Relaxed surfaces of SiTeAl2 (Pna21)

Miller indices refer to the conventional cell with roughly a = 7.2 Å, b = 8.5 Å, c = 6.9 Å. A slab's termination, or an adsorbate's site, needn't be the most stable one. Unless it was free, the lattice is the bulk crystal's, which may come from another functional.

A (110) slab (16 Al, 8 Si and 8 Te atoms), relaxed in r2SCAN with the first 12 atoms held:
32
Lattice="6.9295 0 0 0 11.1024 0 0 0 24.3853" pbc="T T F"
Al 6.203 2.087 10.119
Te 3.456 1.985 10.309
Te 6.921 8.352 11.25
Al 2.738 8.554 11.174
Te 3.456 5.95 11.685
Al 6.203 5.747 11.76
Te 6.921 1.215 12.626
Al 2.738 1.112 12.815
Si 3.45 9.905 13.056
Al 5.878 9.869 13.294
Al 2.413 4.942 14.014
Si 6.915 5.183 14.011
Te 6.894 7.577 7.165
Si 3.393 5.026 7.319
Al 2.537 7.187 7.844
Al 5.554 5.505 8.224
Si 6.799 0.584 8.334
Al 5.925 9.489 8.809
Si 3.478 9.147 8.925
Al 2.052 11.099 8.955
Al 2.428 4.471 9.449
Si 0.006 4.392 9.901
Si 3.498 2.816 14.43
Al 5.944 2.986 14.426
Al 2.484 9.066 15.106
Al 5.842 6.928 15.215
Si 0.035 9.051 15.394
Te 3.346 6.658 15.966
Al 2.396 1.612 16.119
Al 5.813 10.779 16.483
Te 6.838 2.053 16.913
Te 3.337 10.592 17.338

A (010) slab (16 Al, 8 Si and 8 Te atoms), relaxed in r2SCAN:
32
Lattice="6.9295 0 0 0 7.2751 0 0 0 29.3212" pbc="T T F"
Si 6.819 0.466 6.955
Te 3.521 3.047 7.284
Al 2.039 0.932 7.801
Al 6.125 2.547 7.913
Al 6.287 6.612 9.042
Si 0.027 4.276 9.392
Te 3.5 6.629 9.421
Al 2.466 4.073 9.574
Al 5.921 3.174 11.323
Te 0.017 0.605 11.481
Si 3.489 3.011 11.51
Al 2.767 0.704 11.74
Al 2.771 4.336 13.409
Te 0.026 4.262 13.61
Si 3.486 6.641 13.635
Al 5.917 6.803 13.785
Al 2.452 0.472 15.536
Si 0.021 0.634 15.686
Te 3.491 3.014 15.711
Al 6.236 2.939 15.912
Al 6.232 6.571 17.581
Si 0.024 4.264 17.812
Te 3.482 6.671 17.84
Al 2.457 4.101 17.998
Al 5.931 3.202 19.747
Te 0.035 0.646 19.9
Si 3.492 2.999 19.929
Al 2.823 0.663 20.279
Al 2.661 4.728 21.408
Al 5.503 6.343 21.521
Te 0.056 4.228 22.037
Si 3.354 6.809 22.366

A (110) slab (32 Al, 16 Si and 16 Te atoms), relaxed in r2SCAN with the first 22 atoms held:
64
Lattice="11.1024 0 0 0 13.8591 0 0 0 25.2511" pbc="T T F"
Al 9.2 4.517 11.091
Al 9.2 11.446 11.091
Si 9.163 0.015 11.329
Si 9.163 6.944 11.329
Al 6.855 0.726 11.57
Al 6.855 7.656 11.57
Te 6.752 3.474 11.76
Te 6.752 10.403 11.76
Al 2.219 4.191 12.626
Al 2.219 11.121 12.626
Te 2.017 0.009 12.701
Te 2.017 6.939 12.701
Te 10.717 3.474 13.136
Te 10.717 10.403 13.136
Al 10.515 0.726 13.211
Al 10.515 7.656 13.211
Te 5.982 0.009 14.077
Te 5.982 6.939 14.077
Al 5.879 4.191 14.266
Al 5.879 11.121 14.266
Si 3.57 3.479 14.507
Si 3.57 10.409 14.507
Te 8.499 7.182 6.999
Te 8.535 13.828 7.017
Te 5.886 10.49 7.496
Te 7.22 3.627 7.946
Al 8.324 11.361 7.856
Al 6.43 7.966 8.212
Te 1.296 0.086 8.408
Al 6.613 1.099 8.414
Te 1.225 7.022 8.377
Si 9.748 3.353 9.006
Al 0.876 4.494 8.982
Si 10.043 10.311 9.066
Al 9.972 0.905 9.214
Al 9.87 7.855 9.177
Al 1.053 11.447 9.208
Si 5.12 0.044 9.948
Al 5.124 4.52 9.872
Si 5.125 6.966 9.94
Al 5.021 11.442 9.915
Si 2.794 3.545 10.245
Al 2.919 1.092 10.335
Al 2.899 7.944 10.314
Si 2.861 10.403 10.35
Al 3.474 1.047 14.933
Al 3.487 7.976 14.916
Al 7.939 1.253 15.55
Al 9.762 4.484 15.502
Si 9.901 6.958 15.485
Si 9.956 13.816 15.478
Al 9.554 11.352 15.559
Al 7.833 8.308 15.76
Si 7.518 3.565 15.969
Al 2.462 4.862 16.182
Si 7.332 10.609 16.152
Al 2.459 11.76 16.194
Al 0.798 0.912 16.578
Al 0.764 7.861 16.605
Al 7.339 5.902 16.828
Si 2.962 0.073 17.076
Si 2.946 7.019 17.068
Te 0.372 10.435 17.248
Te 0.404 3.497 17.265

A (100) slab (16 Al, 8 Si and 8 Te atoms), relaxed in r2SCAN:
32
Lattice="6.9295 0 0 0 8.3867 0 0 0 26.5698" pbc="T T F"
Si 3.314 1.096 6.851
Te 3.435 5.231 7.141
Al 5.458 0.828 7.774
Al 5.879 5.448 7.92
Al 2.586 7.621 8.231
Te 0.041 3.088 8.428
Si 0.098 7.465 8.435
Al 2.919 2.845 8.475
Si 3.49 3.124 10.827
Al 6.261 7.16 10.764
Te 3.507 7.337 10.853
Al 5.915 3.313 11.004
Al 2.469 5.038 11.915
Te 0.054 1.046 12.111
Si 0.038 5.232 12.061
Al 2.811 1.241 12.192
Al 6.276 5.434 14.377
Si 3.503 1.039 14.508
Te 3.519 5.239 14.459
Al 5.934 0.844 14.655
Al 2.451 7.507 15.566
Te 0.043 3.143 15.717
Si 0.025 7.317 15.742
Al 2.796 2.966 15.806
Si 3.563 3.271 18.135
Al 6.384 7.038 18.095
Te 3.506 7.282 18.141
Al 6.05 3.428 18.339
Al 2.414 1.255 18.65
Al 1.993 5.022 18.796
Te 6.9 1.038 19.429
Si 6.778 5.289 19.719

A (210) slab (32 Al, 16 Si and 16 Te atoms), relaxed in r2SCAN with the first 24 atoms held:
64
Lattice="6.9295 0 0 0 18.2831 0 0 0 27.1003" pbc="T T F"
Al 6.203 13.505 11.318
Te 3.456 13.72 11.307
Te 6.921 16.142 11.614
Al 2.738 16.358 11.604
Al 6.203 2.813 11.991
Te 3.456 2.658 12.14
Al 2.413 5.194 12.239
Si 6.915 5.088 12.455
Si 3.45 9.879 12.963
Al 5.878 10.109 13.033
Al 2.413 12.059 13.226
Si 6.915 12.29 13.296
Si 3.45 17.081 13.804
Al 5.878 16.975 14.02
Te 6.921 1.227 14.119
Al 2.738 1.072 14.268
Te 3.456 6.026 14.645
Al 6.203 5.811 14.655
Al 2.738 8.664 14.941
Te 6.921 8.448 14.952
Al 6.203 13.402 15.328
Te 3.456 13.247 15.478
Al 2.413 15.783 15.576
Si 6.915 15.677 15.792
Si 3.335 14.097 6.805
Te 6.886 16.622 7.348
Te 3.397 3.065 7.821
Al 5.491 14.356 7.784
Al 2.531 16.037 7.914
Te 6.837 5.605 8.116
Te 3.366 10.325 8.633
Al 5.899 3.216 8.679
Al 2.526 12.969 8.794
Al 2.414 5.258 8.871
Si 0.05 12.899 9.041
Al 5.813 10.865 9.292
Si 3.433 17.548 9.572
Al 5.874 17.658 9.6
Al 2.45 1.458 9.892
Si 0.002 1.558 9.989
Si 3.463 6.603 10.482
Al 5.888 6.344 10.659
Te 6.907 8.893 10.698
Al 2.745 8.921 10.875
Si 3.469 2.28 16.27
Al 5.917 2.353 16.465
Si 6.883 4.58 16.642
Al 2.391 4.442 16.68
Si 3.432 9.436 17.13
Te 6.849 11.809 17.467
Al 2.391 0.607 17.582
Al 5.848 9.232 17.555
Al 2.701 11.698 17.754
Te 3.429 16.534 18.029
Al 6.3 16.295 18.076
Al 6.015 6.138 18.298
Te 6.866 0.738 18.394
Al 2.074 7.898 18.421
Te 3.429 5.585 18.844
Si 6.838 8.052 19.417
Al 5.522 13.488 19.358
Al 1.912 14.442 19.519
Si 3.363 12.594 19.875
Si 6.753 15.349 20.238

A (120) slab (24 Al, 12 Si and 12 Te atoms), relaxed in r2SCAN:
48
Lattice="6.9295 0 0 0 16.7943 0 0 0 23.1999" pbc="T T F"
Si 6.749 0.074 7.003
Si 6.832 12.629 6.981
Te 6.878 4.2 7.279
Te 6.91 8.41 7.283
Al 1.976 16.756 7.848
Al 2.066 12.396 7.856
Al 2.383 4.411 8.062
Al 2.482 8.465 8.058
Al 6.425 14.71 8.125
Al 6.009 10.791 8.331
Si 3.542 10.567 8.488
Te 3.53 14.686 8.496
Te 3.554 2.079 8.567
Si 3.584 6.376 8.611
Al 6.453 1.836 8.659
Al 6.047 6.346 8.814
Al 2.821 10.673 10.833
Al 2.511 6.308 10.852
Te 0.063 14.702 10.932
Si 0.062 2.125 11.019
Si 0.073 6.321 11.047
Te 0.059 10.493 10.952
Al 2.496 1.941 11.17
Al 2.807 14.692 11.18
Al 5.961 0.174 12.03
Al 6.272 4.218 12.02
Te 3.523 8.417 12.248
Si 3.537 12.588 12.153
Si 3.526 16.785 12.181
Te 3.528 4.207 12.268
Al 5.976 12.601 12.348
Al 6.286 8.236 12.366
Al 2.583 12.563 14.386
Al 2.988 0.279 14.541
Te 0.089 0.036 14.633
Si 0.119 12.534 14.589
Te 0.065 4.223 14.703
Si 0.078 8.342 14.712
Al 2.544 8.118 14.869
Al 2.96 4.2 15.075
Al 5.947 10.444 15.142
Al 5.848 14.498 15.138
Al 5.531 6.513 15.344
Al 5.441 2.153 15.352
Te 3.445 10.499 15.917
Te 3.413 14.709 15.921
Si 3.285 2.041 16.197
Si 3.367 6.281 16.219

A (210) slab (64 Al, 32 Si and 32 Te atoms), relaxed in r2SCAN:
128
Lattice="6.9295 0 0 0 36.5663 0 0 0 27.9416" pbc="T T F"
Si 3.362 32.786 6.834
Si 6.886 35.529 7.166
Si 3.429 3.537 7.611
Al 5.462 33.66 7.558
Si 3.402 21.815 7.676
Al 2.123 34.648 7.678
Te 0.03 6.012 8.228
Te 0.029 24.316 8.223
Al 5.586 3.674 8.625
Al 5.561 22.077 8.649
Te 3.481 10.767 8.696
Te 3.463 29.134 8.687
Al 2.611 5.424 8.754
Al 2.611 23.764 8.802
Te 6.923 13.296 8.975
Te 0.026 31.619 9.045
Al 2.902 31.857 9.006
Al 6.229 36.428 9.284
Al 2.442 2.35 9.491
Te 3.426 18.026 9.508
Al 5.919 29.253 9.499
Al 5.984 10.91 9.55
Te 3.447 36.366 9.555
Al 2.591 20.695 9.652
Al 2.493 12.956 9.759
Si 0.024 2.136 9.89
Si 0.118 20.612 9.919
Al 5.865 18.596 10.174
Al 5.946 7.054 10.437
Si 3.494 25.304 10.441
Al 5.934 25.428 10.443
Si 3.508 6.931 10.454
Al 2.531 27.537 10.646
Al 2.53 9.124 10.732
Si 0.082 27.592 10.81
Si 0.083 9.235 10.854
Si 3.503 32.518 11.279
Si 3.545 14.317 11.363
Al 5.974 14.067 11.503
Al 5.933 32.397 11.499
Te 0.035 16.604 11.604
Te 0.039 34.926 11.579
Al 2.8 16.64 11.734
Al 2.79 34.806 11.71
Al 6.246 2.809 12.102
Te 3.497 3.105 12.11
Al 6.273 21.244 12.191
Te 3.52 21.447 12.168
Te 0.069 5.496 12.446
Al 2.823 5.712 12.462
Te 0.055 23.864 12.467
Al 2.813 24.117 12.463
Al 6.285 28.758 12.845
Al 6.31 10.482 12.852
Te 3.551 10.382 12.972
Te 3.526 28.649 12.966
Al 2.475 31.203 13.037
Al 2.512 12.946 13.143
Si 0.076 12.77 13.279
Si 0.045 31.053 13.254
Si 3.496 17.614 13.823
Si 3.522 35.848 13.797
Al 5.959 36.018 13.835
Al 2.457 1.445 13.983
Al 5.922 17.828 13.958
Si 0.031 1.66 14.119
Al 2.494 19.822 14.107
Si 0.057 19.992 14.144
Si 3.541 6.503 14.663
Si 3.51 24.787 14.687
Al 5.977 6.328 14.799
Al 5.94 24.636 14.905
Te 0.086 8.892 14.97
Te 0.062 27.19 14.976
Al 2.845 8.792 15.09
Al 2.821 27.082 15.096
Al 6.287 13.562 15.48
Te 3.534 13.778 15.496
Al 6.278 31.723 15.479
Te 3.52 31.976 15.474
Te 0.033 16.169 15.832
Al 2.781 16.465 15.84
Te 0.055 34.393 15.774
Al 2.808 34.596 15.75
Al 6.265 2.634 16.207
Al 6.255 21.034 16.231
Te 3.499 2.67 16.337
Al 2.51 5.206 16.439
Te 3.504 20.914 16.363
Al 2.468 23.443 16.442
Si 0.08 4.956 16.578
Si 0.038 23.322 16.663
Si 3.548 10.038 17.088
Si 3.546 28.248 17.132
Al 5.995 10.15 17.21
Al 5.995 28.303 17.296
Al 2.481 12.219 17.504
Si 0.043 12.343 17.488
Al 2.469 30.412 17.498
Si 0.029 30.535 17.501
Al 2.4 0.678 17.767
Si 3.583 35.227 18.022
Si 3.489 17.137 18.052
Al 5.958 6.317 18.182
Al 6.055 35.145 18.29
Te 6.891 1.248 18.434
Al 2.519 8.363 18.391
Te 6.912 19.474 18.387
Al 2.454 26.587 18.443
Al 5.907 16.924 18.451
Al 2.764 19.412 18.658
Al 6.367 23.983 18.935
Te 3.491 24.221 18.897
Te 3.458 5.978 18.967
Al 6.076 32.076 19.139
Te 0.016 8.507 19.246
Al 6.075 13.849 19.187
Al 2.122 15.6 19.316
Te 6.928 26.706 19.254
Al 2.096 33.763 19.293
Te 3.494 13.261 19.714
Te 3.494 31.524 19.719
Si 6.894 15.737 20.331
Al 5.588 21.192 20.264
Si 6.867 34.025 20.266
Al 1.997 22.18 20.383
Si 3.421 20.311 20.776
Si 6.827 23.054 21.108
